Relaxed structures: amorphous SiO2/HfO2 with an oxide layer of 75% Bi and 25% Sn

Each slab has the added oxide between SiO2 below and HfO2 above. Learned potentials melted, quenched and relaxed it. DFT then relaxed only its middle, for up to 12 steps.

A slab (Bi6Hf24O109Si24Sn2), relaxed in r2SCAN:
165
Lattice="10.5 0 0 0 10.5 0 0 0 29" pbc="T T F"
O 4.976 3.59 5.013
O 7.311 4.863 5.064
O 5.118 6.359 5.073
O 6.064 8.851 5.125
O 5.819 0.955 5.214
O 8.28 0.032 5.346
O 8.697 2.614 5.319
O 0.345 1.408 5.391
O 3.318 1.573 5.491
Si 5.746 4.946 5.529
O 3.46 8.271 5.728
Si 6.719 10.214 5.75
Si 4.845 2.131 5.765
O 9.864 5.05 5.822
Si 5.002 7.804 5.803
Si 9.296 1.217 5.895
Si 8.514 4.124 5.877
Si 1.825 1.175 6.069
O 1.703 10.051 6.075
O 1.164 7.209 6.28
Si 2.095 8.552 6.555
Si 0.31 5.913 6.854
O 5.679 4.941 7.162
O 5.481 2.404 7.275
O 1.847 2.175 7.357
O 7.958 3.794 7.373
O 5.318 7.782 7.403
O 6.62 9.999 7.387
O 9.252 0.925 7.524
O 1.253 4.799 7.586
Si 6.4 3.652 7.846
O 9.771 6.56 7.879
O 2.117 8.838 8.153
Si 1.799 3.466 8.335
Si 5.643 9.071 8.336
O 8.858 8.914 8.553
O 4.357 10.012 8.654
Si 8.887 0.072 8.909
Si 9.311 7.457 9.131
Si 2.95 9.644 9.288
O 3.081 3.193 9.357
O 6.183 3.819 9.421
O 0.779 2.828 9.494
O 2.314 0.546 9.719
O 7.459 0.542 9.655
O 6.016 8.475 9.792
O 8.217 6.491 9.868
O 9.966 0.468 10.053
Si 2.128 2.085 10.202
O 10.489 7.651 10.244
O 9.079 3.91 10.421
O 3.44 8.817 10.636
Si 6.049 3.814 11.024
Si 8.509 5.291 10.955
Si 6.818 0.772 11.147
Si 5.065 8.872 11.072
Bi 9.959 2.162 11.403
O 6.511 2.323 11.447
O 5.454 10.429 11.375
O 4.6 4.224 11.63
O 1.701 2.039 11.729
O 7.05 4.96 11.659
Si 10.156 7.448 11.842
O 9.526 5.955 12.067
O 8.9 8.444 12.193
O 7.923 0.381 12.271
O 5.288 7.926 12.312
O 0.937 7.802 12.718
Bi 1.766 9.756 12.66
Si 8.817 9.789 13.105
Si 4.092 4.263 13.192
O 2.462 4.326 13.308
O 10.255 10.454 13.353
Bi 6.318 6.87 13.735
O 4.733 2.965 13.881
O 4.585 5.653 13.964
O 3.185 9.384 14.078
O 7.966 9.307 14.419
Si 1.704 4.423 14.755
O 0.753 3.134 15.027
O 0.974 5.834 14.984
O 8.523 1.397 15.451
O 5.388 7.675 15.466
O 5.563 0.377 15.645
O 8.863 4.687 15.583
O 2.958 4.434 15.851
Bi 9.747 6.515 15.92
Hf 3.936 9.522 15.863
Bi 4.55 2.573 15.956
Hf 7.442 10.408 15.983
Sn 9.566 2.906 16.095
O 5.615 4.548 16.324
Hf 4.234 6.111 16.294
O 2.673 0.444 16.386
O 2.951 7.932 16.629
O 8.082 9.327 17.545
O 0.124 2.121 17.713
O 8.357 3.065 17.718
O 5.346 9.168 17.829
O 8.039 6.177 17.886
O 0.23 6.347 17.865
O 0.355 9.457 17.938
Sn 1.541 0.674 18.04
O 5.706 2.664 18.045
O 2.944 5.98 18.035
O 5.474 6.3 18.011
Hf 6.858 4.374 18.141
Bi 1.75 4.141 18.308
Hf 6.901 7.852 18.348
Hf 1.801 7.874 18.419
O 2.869 2.13 18.559
O 2.689 9.781 18.86
Hf 9.384 2.502 19.516
Hf 9.513 9.643 19.506
O 8.414 0.799 19.596
Hf 4.513 2.594 19.608
Hf 9.465 6.086 19.562
Hf 4.465 9.451 19.61
Hf 4.269 6.013 19.657
O 8.333 4.372 19.768
O 8.399 7.906 19.751
O 0.464 0.842 19.946
O 3.211 4.276 19.868
O 3.211 7.7 19.877
O 0.352 4.325 19.96
O 5.729 4.387 19.963
O 0.447 7.757 20.035
O 5.269 0.764 20.062
O 5.764 7.815 20.074
O 4.518 2.56 21.705
O 9.769 2.555 21.704
O 4.521 6.052 21.7
O 9.768 6.058 21.7
O 4.518 9.569 21.697
O 9.767 9.568 21.696
O 1.794 2.558 21.903
O 7.044 2.554 21.894
O 1.791 6.055 21.897
O 7.042 6.051 21.9
O 1.791 9.559 21.893
O 7.04 9.554 21.897
Hf 0.675 0.808 22.188
Hf 5.925 0.805 22.186
Hf 0.677 4.304 22.191
Hf 5.925 4.301 22.191
Hf 0.678 7.808 22.184
Hf 5.931 7.803 22.187
Hf 3.262 2.556 23.291
Hf 8.509 2.552 23.286
Hf 3.263 6.055 23.282
Hf 8.513 6.051 23.285
Hf 3.262 9.559 23.281
Hf 8.513 9.556 23.282
O 2.109 0.805 23.715
O 4.551 0.808 23.659
O 7.358 0.805 23.711
O 9.8 0.804 23.661
O 2.113 4.309 23.717
O 4.553 4.306 23.663
O 7.361 4.3 23.716
O 9.801 4.307 23.66
O 2.116 7.807 23.705
O 4.555 7.808 23.652
O 7.366 7.803 23.712
O 9.805 7.809 23.653

A slab (Bi6Hf24O109Si24Sn2), relaxed in r2SCAN:
165
Lattice="10.5 0 0 0 10.5 0 0 0 31" pbc="T T F"
O 4.485 0.013 5.451
O 4.401 7.62 5.513
O 4.502 2.638 5.997
Si 3.951 9.093 6.05
O 2.312 8.982 6.091
O 3.802 5.15 6.193
Si 5.057 1.201 6.448
O 6.688 1.162 6.613
O 2.048 3.235 6.825
Si 3.596 3.694 6.841
Si 4.222 6.594 6.794
O 0.42 6.954 7.228
Si 1.615 8.083 7.3
O 8.996 0.065 7.5
O 10.227 4.294 7.45
O 5.656 6.439 7.537
O 4.698 9.013 7.513
O 8.428 6.353 7.726
O 2.917 7.122 7.709
Si 7.608 0.792 7.929
Si 0.862 3.185 7.925
O 4.47 0.941 7.965
Si 9.959 5.845 7.967
O 0.477 1.61 8.108
O 0.916 9.347 8.101
Si 10.395 0.1 8.362
O 4.059 3.789 8.389
Si 6.963 6.134 8.429
O 6.933 4.547 8.719
Si 5.059 10.08 8.661
O 8.03 2.126 8.8
O 6.671 10.283 8.828
O 1.39 3.783 9.352
O 10.334 5.853 9.526
Si 7.318 3.287 9.634
O 6.948 7.009 9.788
O 9.966 10.393 9.921
Si 4.495 3.655 9.959
O 4.241 9.98 10.03
O 5.863 2.797 10.112
Si 0.881 4.95 10.355
O 4.623 5.175 10.528
O 2.111 5.869 10.729
O 8.298 3.8 10.787
O 4.054 7.606 10.863
O 3.706 2.949 11.24
Si 7.609 7.278 11.248
O 8.198 8.788 11.224
Si 8.955 10.231 11.175
O 7.968 0.997 11.321
Si 3.585 6.146 11.299
Si 3.982 9.116 11.355
O 8.894 6.325 11.551
O 0.121 4.4 11.711
Si 9.009 4.752 11.875
O 2.536 9.408 12.054
O 6.606 6.903 12.449
O 5.115 9.422 12.435
O 9.768 10.351 12.62
Si 4.539 2.842 12.687
O 5.532 1.534 12.762
O 3.366 6.063 12.9
O 5.473 4.058 13.165
O 8.358 4.428 13.308
Bi 8.319 1.498 13.381
Si 5.588 0.051 13.478
Bi 1.456 1.855 13.548
O 0.649 8.067 13.462
Si 1.949 8.976 13.515
O 3.358 2.621 13.785
O 7.16 10.296 13.768
Sn 6.674 5.536 13.934
Bi 9.233 8.766 14.263
Si 3.596 6.61 14.422
O 1.839 10.364 14.407
O 3.095 8.219 14.456
O 4.69 0.128 14.785
O 5.135 6.547 14.79
O 8.159 6.473 15.134
O 9.537 0.169 15.241
O 0.923 2.795 15.278
Bi 0.474 5.559 15.352
O 2.61 5.833 15.472
O 6.559 4.556 15.822
O 7.264 1.885 15.903
Bi 5.398 2.794 16.008
Hf 3.234 10.079 16.089
O 0.104 7.503 16.156
O 7.27 9.462 16.494
O 2.966 1.43 16.627
Hf 8.426 0.554 16.849
Hf 7.55 5.97 16.922
Hf 1.359 2.542 17.248
O 4.69 9.4 17.209
O 0.343 4.507 17.276
O 6.144 7.207 17.397
Si 6.152 8.833 17.465
O 1.95 9.246 17.523
O 10.097 1.719 17.831
Hf 0.268 8.239 18.002
O 5.428 3.119 18.201
O 9.43 9.715 18.157
O 2.697 3.732 18.315
O 8.161 4.46 18.26
O 8.883 6.958 18.26
Bi 3.004 5.987 18.468
O 7.499 1.133 18.759
O 0.989 6.492 18.947
O 2.032 1.311 19.038
O 6.686 9.117 19.011
Sn 7.222 3.034 19.247
Hf 10.04 4.896 19.247
Hf 3.807 2.362 19.393
O 4.582 0.469 19.507
O 3.619 8.091 19.515
Hf 10.037 0.613 19.596
Hf 2.699 9.889 19.707
Hf 7.751 7.51 19.898
O 0.695 9.388 19.927
O 6.287 6.33 20.015
O 9.038 3.022 20.249
Hf 6.38 0.164 20.46
O 3.407 5.526 20.553
O 9.137 5.994 20.621
O 5.966 2.413 20.704
O 8.484 0.018 20.845
O 0.738 4.171 20.783
Hf 4.613 7.184 21.024
O 0.434 1.173 21.331
O 3.394 2.891 21.274
O 6.052 8.808 21.403
O 2.92 0.071 21.536
O 8.569 8.065 21.729
Hf 10.083 2.848 22.096
Hf 2.287 4.596 22.119
O 3.235 7.801 22.282
Hf 4.939 2.773 22.62
Hf 9.679 6.37 22.579
O 5.688 6.494 22.649
Hf 9.542 9.834 22.572
O 5.748 0.748 22.677
O 1.204 6.118 22.822
Hf 2.107 1.027 23.057
O 9.297 4.452 23.103
Hf 6.969 8.07 23.138
O 9.255 1.284 23.199
O 1.355 2.955 23.229
O 3.989 4.579 23.331
O 6.777 3.159 23.395
O 0.821 10.082 23.36
O 10.235 7.993 23.608
Hf 1.826 8.151 23.612
O 8.033 6.492 23.844
O 7.911 9.749 23.755
O 3.823 1.769 23.881
Hf 7.545 1.408 24.315
O 2.943 9.883 24.312
Hf 4.863 10.335 24.294
Hf 4.63 6.292 24.354
Hf 7.669 4.535 24.529
O 5.428 8.363 24.464
O 2.876 7.024 24.856
O 6.015 5.293 25.328
O 8.267 2.879 25.433
O 6.103 0.716 25.484

A slab (Bi6Hf24O109Si24Sn2), relaxed in r2SCAN:
165
Lattice="10.5 0 0 0 10.5 0 0 0 30" pbc="T T F"
O 0.985 2.749 5.431
O 1.237 5.369 5.558
O 4.037 5.784 5.629
O 2.121 0.061 5.805
O 10.129 0.573 5.806
O 2.299 7.861 5.783
O 9.185 4.072 6.014
Si 1.067 1.28 6.141
Si 0.334 4.105 6.129
O 6.572 4.59 6.117
Si 2.515 6.272 6.106
O 8.583 8.67 6.111
O 7.373 2.01 6.193
O 6.233 7.219 6.177
Si 5.492 5.781 6.443
Si 7.741 3.559 6.645
Si 1.964 9.177 6.68
Si 9.562 9.841 6.719
O 6.373 9.893 6.65
Si 7.108 8.425 6.81
Si 7.122 0.737 7.208
O 0.416 9.106 7.23
O 8.574 0.166 7.736
O 1.441 1.63 7.71
O 0.587 4.054 7.729
O 2.531 6.176 7.724
O 5.068 5.57 8.004
O 2.905 9.26 8.007
O 7.752 3.458 8.301
O 3.155 3.699 8.274
Si 1.657 3.068 8.446
O 7.347 8.009 8.369
O 6.284 1.317 8.465
Si 3.575 5.255 8.558
Si 7.213 2.354 9.377
O 4.525 7.751 9.447
O 9.794 7.872 9.436
Si 3.268 8.756 9.521
Si 8.21 8.054 9.718
O 8.6 1.839 9.996
O 1.17 2.971 9.955
O 1.919 8.009 10.138
O 3.313 5.407 10.178
O 0.449 10.084 10.376
Si 0.41 8.465 10.468
O 8.024 9.496 10.533
O 6.248 2.832 10.568
O 3.71 9.929 10.586
O 7.616 6.919 10.658
Bi 5.534 6.728 11.022
Sn 9.691 0.795 11.168
Si 0.642 3.368 11.42
O 9.775 4.225 11.49
Si 3.229 4.935 11.747
O 4.528 4.007 11.95
O 10.352 8.03 11.948
Si 4.487 9.723 12.024
O 5.999 10.384 11.988
O 0.461 1.938 12.148
Si 6.005 3.315 12.096
O 1.868 4.165 12.099
Si 7.474 9.764 12.088
O 4.874 8.197 12.315
O 7.232 4.329 12.431
O 8.496 0.391 12.652
Si 8.813 4.511 12.799
O 3.383 6.118 12.808
O 7.793 8.404 12.912
Si 9.236 7.639 13.089
O 9.002 6.053 13.212
O 3.593 10.368 13.21
O 5.733 2.3 13.296
Bi 3.19 1.934 13.544
O 9.265 3.506 13.964
Si 3.352 6.112 14.493
O 9.878 8.084 14.491
O 2.861 4.603 14.87
O 2.296 7.245 14.901
O 1.539 2.203 14.977
Bi 1.216 9.036 15.012
O 4.811 6.302 15.173
Bi 6.256 1.818 15.472
O 4.053 1.89 15.538
Sn 10.197 2.822 15.584
O 9.931 0.846 15.977
O 6.363 3.651 16.342
Hf 2.797 3.324 16.419
O 7.582 6.465 16.448
Bi 9.628 6.389 16.46
O 8.922 3.741 16.804
Hf 5.829 5.638 16.766
O 0.505 8.384 16.759
O 0.929 3.81 16.958
O 7.699 1.26 17.256
Si 9.188 0.665 17.401
O 4.051 4.481 17.408
Bi 4.277 9.024 18.096
O 5.336 7.002 18.234
O 9.419 9.893 18.347
O 2.006 10.309 18.303
Hf 7.711 3.105 18.404
O 9.72 1.812 18.512
O 9.799 7.04 18.47
O 6.142 9.805 18.542
O 2.592 2.563 18.552
O 5.832 2.102 18.687
O 2.443 7.617 18.689
Hf 0.744 8.769 18.781
O 6.379 4.668 18.88
Hf 0.545 3.396 18.989
Hf 4.442 3.431 19.173
O 9.192 4.29 19.419
O 1.133 5.051 19.833
Hf 2.389 0.817 20.041
O 4.07 10.169 19.994
Hf 6.061 0.526 20.08
Hf 5.858 6.338 20.088
Hf 9.586 6.106 20.188
Hf 2.58 6.415 20.236
Hf 9.319 0.542 20.305
O 4.153 5.051 20.277
O 7.792 2.093 20.363
O 0.664 10.114 20.413
O 7.751 6.908 20.549
O 0.777 2.234 20.61
O 4.109 2.146 20.689
O 0.691 7.448 20.65
O 4.308 7.522 20.698
O 7.734 10.028 20.655
O 2.472 0.989 22.302
O 5.981 0.993 22.3
O 9.482 0.992 22.296
O 2.47 6.241 22.304
O 5.98 6.246 22.3
O 9.477 6.245 22.307
O 2.475 3.513 22.502
O 5.978 3.517 22.492
O 9.476 3.519 22.494
O 2.485 8.766 22.499
O 5.984 8.769 22.491
O 9.488 8.767 22.499
Hf 0.724 2.399 22.785
Hf 4.228 2.401 22.788
Hf 7.729 2.401 22.781
Hf 0.734 7.65 22.793
Hf 4.234 7.652 22.786
Hf 7.734 7.652 22.787
Hf 2.476 4.984 23.887
Hf 5.979 4.986 23.881
Hf 9.476 4.985 23.887
Hf 2.485 10.235 23.888
Hf 5.987 10.234 23.883
Hf 9.487 10.237 23.883
O 0.728 1.024 24.257
O 4.231 1.026 24.256
O 7.738 1.026 24.251
O 0.722 3.833 24.314
O 4.23 3.837 24.312
O 7.726 3.835 24.31
O 0.728 6.274 24.264
O 4.226 6.276 24.254
O 7.725 6.278 24.259
O 0.739 9.082 24.32
O 4.24 9.085 24.314
O 7.734 9.085 24.312

A slab (Bi6Hf24O109Si24Sn2), relaxed in r2SCAN:
165
Lattice="10.5 0 0 0 10.5 0 0 0 30" pbc="T T F"
O 5.09 1.649 5.479
O 2.459 2.173 5.495
O 3.092 10.142 5.462
O 7.808 2.2 5.744
O 2.63 7.328 5.769
Si 3.602 1.123 5.964
O 6.095 4.151 6.006
O 10.441 2.784 6.059
O 9.418 0.23 6.222
Si 6.279 2.517 6.196
O 2.141 4.635 6.152
O 0.182 6.115 6.214
Si 3.26 8.761 6.312
Si 1.507 3.139 6.391
Si 9.194 1.832 6.521
Si 1.749 6.162 6.545
O 4.846 8.746 6.535
O 8.343 5.433 6.651
O 9.32 8.074 6.779
Si 6.777 5.261 6.996
O 6.265 6.781 6.951
O 7.219 9.412 7.074
Si 9.443 6.507 7.15
Si 8.832 9.543 7.175
Si 6.088 8.315 7.442
O 3.617 1.126 7.595
O 6.202 2.205 7.795
O 2.619 8.9 7.79
O 1.699 2.822 7.986
O 8.988 1.961 8.145
O 1.749 6.509 8.152
O 6.53 4.688 8.496
Si 3.077 2.262 8.622
O 4.138 3.494 8.722
O 9.324 9.931 8.674
O 9.465 6.393 8.782
Si 5.746 3.326 8.873
Si 2.61 7.685 8.864
O 5.972 8.357 9.074
O 3.969 6.852 9.178
Si 9.514 0.874 9.335
O 0.41 8.205 9.565
O 0.518 0.441 9.992
Si 5.204 7.344 10.139
O 2.885 1.882 10.159
Si 9.964 7.028 10.173
O 2.565 8.781 10.198
O 6.13 3.206 10.437
Si 1.08 9.429 10.428
O 8.476 1.206 10.523
O 5.801 5.934 10.751
O 8.908 7.924 11.097
O 0.094 5.955 11.188
Si 5.56 4.443 11.356
Si 2.958 2.756 11.546
O 4.911 8.202 11.483
O 4.001 4.074 11.551
O 6.412 10.301 11.632
Si 7.75 0.673 11.861
O 1.576 3.483 11.903
O 0.587 9.16 11.976
Si 9.538 8.813 12.33
O 3.545 1.646 12.519
Sn 1.699 5.435 12.461
Si 5.659 9.174 12.537
O 8.794 10.205 12.626
O 7.384 1.902 12.814
O 6.391 4.348 12.756
O 6.737 8.238 13.34
Bi 8.899 5.198 13.556
Si 6.727 3.047 13.728
O 9.324 7.924 13.688
O 4.748 9.821 13.707
O 0.398 4.817 14.23
Sn 4.039 1.088 14.29
O 5.397 2.612 14.491
Si 7.85 7.931 14.473
O 7.938 3.606 14.674
O 7.757 6.386 14.962
O 2.233 1.192 15.063
O 7.676 8.914 15.733
O 10.475 9.292 15.812
O 4.663 0.808 16.223
O 9.259 0.811 16.163
Hf 1.035 4.524 16.228
Bi 4.481 5.341 16.207
O 2.272 6.265 16.245
Hf 0.917 0.584 16.38
O 3.058 3.735 16.414
O 10.117 5.929 16.548
O 0.225 2.719 16.627
Hf 0.788 7.721 16.645
Bi 5.442 9.182 16.732
O 2.334 9.2 16.825
Bi 8.535 2.624 17.028
Hf 8.742 9.804 17.329
Hf 3.884 2.145 17.43
O 6.811 0.08 17.591
O 5.513 3.88 17.637
Bi 8.264 6.151 17.911
O 9.478 7.971 17.925
O 2.38 1.038 18.017
O 4.418 6.433 17.966
O 6.68 7.941 18.212
O 0.179 10.359 18.221
O 1.23 4.748 18.338
O 1.342 7.719 18.591
O 9.028 3.95 18.683
O 4.635 9.732 18.721
Hf 2.565 9.519 18.784
O 8.47 1.099 18.973
Hf 2.661 6.085 18.988
O 4.819 1.906 19.172
Hf 6.422 0.681 19.522
O 3.509 4.408 19.741
Bi 5.456 4.02 19.804
Hf 5.466 7.853 19.836
Hf 0.018 4.364 19.923
O 9.246 6.184 19.857
O 3.474 7.818 19.853
Hf 10.206 0.628 20.045
Hf 10.317 7.87 20.049
O 6.254 5.933 20.307
O 9.176 9.42 20.325
O 0.629 2.481 20.353
O 1.309 9.651 20.449
O 6.812 2.612 20.476
O 6.459 9.484 20.539
O 1.259 6.039 20.552
O 0.028 0.768 22.137
O 5.277 0.763 22.149
O 0.023 4.264 22.138
O 0.025 7.765 22.139
O 5.273 4.258 22.151
O 5.274 7.754 22.151
O 2.557 0.763 22.333
O 7.805 0.761 22.343
O 2.553 4.267 22.335
O 2.554 7.765 22.335
O 7.803 7.76 22.346
O 7.8 4.258 22.351
Hf 1.439 2.514 22.617
Hf 6.689 2.508 22.638
Hf 1.438 6.015 22.619
Hf 6.688 6.009 22.637
Hf 1.44 9.515 22.619
Hf 6.692 9.51 22.633
Hf 4.023 0.761 23.73
Hf 9.281 0.762 23.728
Hf 4.022 4.262 23.732
Hf 9.28 4.259 23.73
Hf 4.022 7.761 23.732
Hf 9.278 7.761 23.729
O 0.076 2.514 24.095
O 2.876 2.514 24.146
O 5.318 2.508 24.11
O 0.074 6.012 24.096
O 5.319 6.007 24.11
O 0.074 9.517 24.094
O 5.318 9.511 24.101
O 8.133 2.508 24.163
O 2.876 6.016 24.151
O 8.134 6.012 24.159
O 2.875 9.513 24.154
O 8.132 9.513 24.16

A slab (Bi6Hf24O109Si24Sn2), relaxed in r2SCAN:
165
Lattice="10.5 0 0 0 10.5 0 0 0 30" pbc="T T F"
O 4.387 8.602 5.495
O 2.157 7.042 5.636
O 7.006 9.18 5.661
O 1.742 9.541 5.714
O 4.971 0.527 5.906
O 9.665 8.575 5.923
Si 2.89 8.423 6.071
Si 5.517 9.542 6.212
O 10.315 5.756 6.315
O 10.125 0.453 6.443
O 5.868 2.868 6.35
O 2.182 4.626 6.375
O 7.888 6.806 6.419
O 8.047 4.34 6.52
Si 8.16 8.385 6.494
Si 0.329 9.527 6.533
Si 1.388 6 6.613
O 3.144 2.26 6.658
Si 4.702 1.822 6.817
O 0.4 2.81 6.834
Si 8.85 5.644 6.984
Si 1.938 3.24 7.138
Si 7.188 3.207 7.242
Si 9.874 1.693 7.415
O 8.286 2.009 7.397
O 3.113 8.473 7.688
O 5.635 9.435 7.825
O 1.496 6.551 8.144
O 8.072 8.752 8.088
O 0.643 9.047 8.071
O 4.987 1.571 8.409
O 8.966 5.626 8.607
Si 1.843 8.073 8.612
O 1.97 3.516 8.723
O 6.578 3.609 8.711
O 10.328 1.296 8.9
Si 6.776 9.222 8.952
Si 5.478 2.674 9.52
O 6.283 7.946 9.833
O 7.069 10.429 9.987
O 4.068 3.08 10.234
Si 2.465 3.383 10.223
Si 8.917 5.561 10.22
O 2.167 8.225 10.202
Si 10.463 1.571 10.487
O 7.724 4.6 10.709
O 1.393 2.302 10.835
O 6.402 2.377 10.84
O 8.543 7.026 10.797
O 9.198 2.493 10.892
O 2.312 4.843 10.899
O 10.231 4.926 10.926
Si 7.053 7.519 11.193
O 10.367 0.187 11.314
Si 7.793 3.113 11.358
Si 6.785 10.45 11.621
Si 1.032 5.271 11.817
Si 2 7.973 11.819
O 5.223 0.195 11.985
O 0.85 6.867 11.992
O 6.126 6.547 12.067
O 7.123 8.896 12.084
O 7.813 0.911 12.424
O 3.261 7.296 12.647
O 1.57 9.308 12.635
Si 0.136 10.093 12.807
O 7.603 3.486 12.945
O 4.807 4.32 12.896
Bi 4.902 2.043 13.216
O 2.874 2.131 13.182
O 1.46 4.625 13.253
O 9.494 9.03 13.278
Sn 6.594 5.226 13.585
Bi 5.035 8.296 13.613
O 8.261 6.443 13.69
O 0.209 0.849 13.87
Sn 3.34 5.326 13.876
Si 8.835 7.859 14.244
Bi 8.152 1.641 14.418
O 5.069 6.365 14.536
Hf 1.638 2.108 14.699
O 6.384 0.605 14.758
O 10.111 7.488 15.187
O 7.623 8.472 15.155
O 6.583 4.124 15.311
O 2.131 6.26 15.297
O 3.568 4.017 15.473
O 2.627 0.851 15.69
O 4.737 8.964 15.68
Si 1.019 7.292 15.952
O 1.004 3.339 16.181
O 1.714 8.684 16.29
Hf 6.608 9.807 16.343
O 8.31 0.415 16.57
Hf 5.306 4.3 16.818
Hf 3.276 9.867 16.805
Hf 2.134 4.797 16.939
O 0.557 6.216 17.13
O 5.153 0.46 17.2
O 4.002 5.815 17.316
Bi 8.767 6.642 17.554
O 6.468 5.627 17.934
O 3.783 3.245 18.133
Bi 8.727 1.67 18.213
O 6.389 3.103 18.212
O 9.723 8.301 18.243
O 6.531 8.468 18.164
O 3.598 8.387 18.318
Hf 5.042 6.976 18.592
O 3.016 0.412 18.666
Hf 4.969 1.563 18.836
O 1.933 5.088 18.982
O 7.106 0.691 19.109
O 10.041 0.508 19.322
O 8.53 5.551 19.462
Hf 6.777 4.367 19.825
Bi 10.333 4.145 19.909
Hf 10.205 9.194 19.9
Hf 3.313 4.112 19.992
O 4.948 5.481 20.002
Hf 3.328 9.456 19.992
Hf 6.67 9.466 20.015
O 4.982 0.161 20.291
O 8.378 3.083 20.434
O 5.048 8.148 20.437
O 1.539 8.532 20.446
O 5.064 2.941 20.48
O 8.408 8.529 20.538
O 1.659 3 20.555
O 3.26 4.237 22.137
O 6.762 4.233 22.137
O 10.26 4.236 22.136
O 3.267 9.482 22.132
O 6.761 9.485 22.135
O 10.268 9.487 22.132
O 3.263 1.708 22.323
O 6.759 1.708 22.328
O 10.261 1.711 22.33
O 3.261 6.957 22.333
O 6.765 6.955 22.325
O 10.257 6.959 22.331
Hf 1.512 2.826 22.616
Hf 5.01 2.828 22.618
Hf 8.509 2.825 22.618
Hf 1.51 8.073 22.615
Hf 5.014 8.073 22.617
Hf 8.511 8.075 22.616
Hf 3.264 0.238 23.714
Hf 6.76 0.24 23.718
Hf 10.262 0.238 23.716
Hf 3.258 5.487 23.723
Hf 6.761 5.489 23.72
Hf 10.256 5.488 23.721
O 1.515 1.384 24.139
O 5.009 1.389 24.146
O 8.509 1.388 24.145
O 1.508 4.192 24.092
O 5.008 4.195 24.093
O 8.509 4.196 24.091
O 1.505 6.634 24.145
O 5.014 6.637 24.144
O 1.515 9.442 24.087
O 5.015 9.445 24.089
O 8.515 9.448 24.084
O 8.507 6.64 24.151
